Relaxed structures: R-3m RbErO2(10-14) on Fm-3m GeTe(110)

3 cells of RbErO2(10-14) on 3 of GeTe(110), with [20-2-1] along [1-1-2]; the film is strained by +0.2% and −4.0% in the plane and +1.8% along its normal. The learned potential PET-MAD placed the film on the substrate, for up to three pairs of terminations. DFT then relaxed up to 6 Å on each side of the interface, with the rest of the substrate held and the rest of the film rigid, and the same atoms of each slab alone.

The interface (24 Er, 33 Ge, 48 O, 24 Rb and 33 Te atoms), relaxed in r2SCAN+rVV10:
162
Lattice="4.2036 5.9447 0 -8.4071 5.9447 0 0 0 57.6" pbc="T T F"
Te 0.003 2.885 7.195
Te -4.201 8.83 7.195
Te 0.002 8.83 7.195
Ge 0.003 0.172 7.488
Ge -4.2 6.117 7.488
Ge 0.003 6.117 7.488
Ge -2.098 3.04 9.082
Ge 2.106 3.04 9.082
Ge -2.098 8.985 9.082
Te -6.303 5.878 9.324
Te -2.099 5.878 9.324
Te 2.104 5.878 9.324
Te 0 2.919 11.525
Te -4.204 8.864 11.525
Te 0 8.864 11.525
Ge 0.002 0.193 11.608
Ge -4.202 6.138 11.608
Ge 0.002 6.138 11.608
Ge -2.102 2.972 13.56
Ge 2.102 2.972 13.56
Te -6.305 5.945 13.56
Te -2.102 5.945 13.56
Te 2.102 5.945 13.56
Ge -2.102 8.917 13.56
Ge 0 0 15.662
Te -4.204 2.972 15.662
Te 0 2.972 15.662
Ge -4.204 5.945 15.662
Ge 0 5.945 15.662
Te -4.204 8.917 15.662
Ge -2.102 2.972 17.764
Ge 2.102 2.972 17.764
Te -6.305 5.945 17.764
Te -2.102 5.945 17.764
Te 2.102 5.945 17.764
Ge -2.102 8.917 17.764
Ge 0 0 19.866
Te -4.204 2.972 19.866
Te 0 2.972 19.866
Ge -4.204 5.945 19.866
Ge 0 5.945 19.866
Te -4.204 8.917 19.866
Ge -2.102 2.972 21.968
Ge 2.102 2.972 21.968
Te -6.305 5.945 21.968
Te -2.102 5.945 21.968
Te 2.102 5.945 21.968
Ge -2.102 8.917 21.968
Ge -4.188 5.724 23.931
Te -4.204 2.985 24.019
Te -0.029 2.977 24.007
Ge -0.05 5.733 23.988
Te -4.166 8.899 24.033
Ge -4.091 11.658 24.005
Te 2.098 5.936 26.131
Te -6.376 5.91 26.202
Te -2.067 5.926 26.229
Ge -6.376 8.717 26.258
Ge -2.046 8.768 26.325
Ge -2.119 2.866 26.372
Ge 0.042 5.644 27.907
Ge -4.222 11.611 27.994
Te -4.234 8.911 28.095
Te -0.003 2.921 28.195
Te -4.147 2.938 28.374
Ge -4.206 5.662 28.907
O -4.097 5.622 30.722
Rb 1.613 4.631 30.945
Rb -1.234 6.619 30.994
O -1.239 3.801 31.521
O -6.775 7.711 31.549
Rb -4.094 8.568 31.485
Er -3.374 3.488 31.638
Er -0.55 1.723 31.708
Er -6.328 5.602 31.706
O 1.374 7.356 31.9
O -1.439 9.396 31.946
O -4.247 11.345 31.919
O -3.411 3.613 33.811
O -6.189 5.607 33.838
O -0.615 1.624 33.868
Rb -0.697 4.451 34.1
Rb -3.472 6.42 34.11
Er 1.343 7.344 34.162
Rb -6.35 8.422 34.166
Er -1.44 9.345 34.162
Er -4.279 11.329 34.185
O 1.943 5.222 34.496
O -0.875 7.203 34.485
O -3.671 9.177 34.472
O 1.368 7.41 36.446
O -1.434 9.392 36.446
O -4.237 11.374 36.446
Rb -0.155 2.247 36.743
Rb -2.958 4.229 36.743
Er 1.944 5.221 36.743
Rb -5.76 6.211 36.743
Er -0.859 7.203 36.743
Er -3.661 9.184 36.743
O -0.283 5.011 37.04
O -3.086 6.992 37.04
O -5.888 8.974 37.04
O 1.911 5.206 39.023
O -0.891 7.188 39.023
O -3.694 9.169 39.023
Rb -2.414 2.025 39.319
Rb -5.217 4.006 39.319
Er -0.316 4.998 39.32
Rb -8.019 5.988 39.319
Er -3.118 6.98 39.32
Er -5.92 8.962 39.32
O 0.26 2.807 39.617
O -2.543 4.788 39.617
O -5.345 6.77 39.617
O -0.348 4.983 41.599
O -3.151 6.965 41.599
O -5.953 8.947 41.599
Er 0.227 2.794 41.896
Er -2.575 4.776 41.896
Rb 2.332 5.765 41.896
Er -5.377 6.757 41.896
Rb -0.47 7.747 41.896
Rb -3.273 9.728 41.896
O -2 2.584 42.193
O -4.802 4.565 42.193
O -7.604 6.547 42.193
O 0.195 2.779 44.175
O -2.607 4.761 44.175
O -5.41 6.742 44.175
Er -2.032 2.571 44.472
Er -4.834 4.553 44.472
Rb 0.073 5.542 44.472
Er -7.637 6.535 44.472
Rb -2.729 7.524 44.472
Rb -5.532 9.505 44.472
O 2.747 6.324 44.769
O -0.056 8.306 44.769
O -2.858 10.287 44.769
O -2.017 2.577 46.765
O -4.819 4.558 46.765
O -7.622 6.54 46.765
Er 2.773 6.381 47.114
Er -0.029 8.363 47.114
Er -2.832 10.344 47.114
Rb 0.609 3.32 47.165
Rb -2.194 5.301 47.165
Rb -4.996 7.283 47.165
O 0.497 6.135 47.391
O -2.305 8.116 47.391
O -5.107 10.098 47.391
O 2.74 6.335 49.416
O -0.062 8.316 49.416
O -2.864 10.298 49.416
Er 0.445 6.061 49.566
Er -2.357 8.043 49.566
Er -5.16 10.024 49.566
O 1.053 3.949 49.888
O -1.749 5.931 49.888
O -4.551 7.912 49.888
Rb -1.632 3.124 50.285
Rb -4.434 5.106 50.285
Rb -7.237 7.087 50.285

The strained slab of R-3m RbErO2(10-14) alone (24 Er, 48 O and 24 Rb atoms), relaxed in r2SCAN+rVV10:
96
Lattice="4.2036 5.9447 0 -8.4071 5.9447 0 0 0 33.6" pbc="T T F"
Rb 1.548 4.652 7.321
Rb -1.255 6.634 7.323
Rb -4.057 8.616 7.327
O -1.16 3.796 7.647
O -3.962 5.777 7.649
O -6.765 7.759 7.648
Er -0.539 1.702 7.966
Er -3.341 3.684 7.966
Er -6.143 5.666 7.966
O 1.389 7.401 8.091
O -1.413 9.383 8.091
O -4.215 11.365 8.091
O -0.594 1.625 10.094
O -3.396 3.606 10.094
O -6.198 5.588 10.094
Rb -0.694 4.452 10.337
Rb -3.497 6.432 10.34
Rb -6.299 8.415 10.338
Er 1.346 7.339 10.363
Er -1.457 9.321 10.363
Er -4.259 11.303 10.363
O 1.942 5.21 10.676
O -0.861 7.191 10.676
O -3.663 9.173 10.675
O 1.371 7.394 12.645
O -1.432 9.375 12.645
O -4.234 11.357 12.645
Rb -0.153 2.231 12.942
Rb -2.955 4.212 12.942
Er 1.946 5.205 12.942
Rb -5.757 6.194 12.942
Er -0.856 7.186 12.942
Er -3.659 9.168 12.942
O -0.281 4.994 13.239
O -3.083 6.976 13.239
O -5.886 8.957 13.239
O 1.914 5.189 15.221
O -0.889 7.171 15.221
O -3.691 9.153 15.221
Rb -2.412 2.008 15.518
Rb -5.214 3.99 15.518
Er -0.313 4.982 15.519
Rb -8.017 5.971 15.518
Er -3.116 6.963 15.519
Er -5.918 8.945 15.519
O 0.262 2.79 15.815
O -2.54 4.771 15.815
O -5.343 6.753 15.815
O -0.346 4.967 17.798
O -3.148 6.948 17.798
O -5.95 8.93 17.798
Er 0.23 2.777 18.095
Er -2.572 4.759 18.095
Rb 2.335 5.748 18.095
Er -5.375 6.741 18.095
Rb -0.468 7.73 18.095
Rb -3.27 9.711 18.095
O -1.997 2.567 18.392
O -4.8 4.549 18.392
O -7.602 6.53 18.392
O 0.197 2.762 20.374
O -2.605 4.744 20.374
O -5.407 6.726 20.374
Er -2.029 2.555 20.671
Er -4.832 4.536 20.671
Rb 0.075 5.526 20.671
Er -7.634 6.518 20.671
Rb -2.727 7.507 20.671
Rb -5.529 9.489 20.671
O 2.749 6.307 20.968
O -0.053 8.289 20.968
O -2.855 10.271 20.968
O -2.014 2.56 22.963
O -4.817 4.542 22.963
O -7.619 6.523 22.963
Er 2.776 6.364 23.312
Er -0.027 8.346 23.312
Er -2.829 10.328 23.312
Rb 0.611 3.303 23.364
Rb -2.191 5.285 23.364
Rb -4.994 7.266 23.364
O 0.5 6.118 23.59
O -2.303 8.1 23.59
O -5.105 10.081 23.59
O 2.743 6.318 25.615
O -0.06 8.3 25.615
O -2.862 10.281 25.615
Er 0.448 6.044 25.765
Er -2.355 8.026 25.765
Er -5.157 10.008 25.765
O 1.056 3.933 26.086
O -1.747 5.914 26.086
O -4.549 7.896 26.086
Rb -1.63 3.107 26.483
Rb -4.432 5.089 26.483
Rb -7.234 7.071 26.483
